Relaxed crystal structures

Sc2Si2O7 (C2/m), no spin, relaxed in r2SCAN:
{"group": "C2/m", "cell": {"a": 6.514, "b": 8.499, "c": 4.688, "beta": 102.79}, "sites": [["Sc", "4g", 0, 0.3097, 0], ["Si", "4i", 0.224, 0, 0.4081], ["O", "2c", 0, 0, 0.5], ["O", "4i", 0.3939, 0, 0.7205], ["O", "8j", 0.236, 0.1575, 0.2132]]}

Ti2O3 (Pnma), relaxed in HSEsol:
{"group": "Pnma", "cell": {"a": 7.709, "b": 2.799, "c": 8.04}, "sites": [["Ti", "4c", 0.0325, 0.25, 0.183], ["Ti", "4c", 0.1969, 0.25, 0.5198], ["O", "4c", 0.1216, 0.25, 0.9469], ["O", "4c", 0.2939, 0.25, 0.1906], ["O", "4c", 0.4412, 0.25, 0.8757]]}
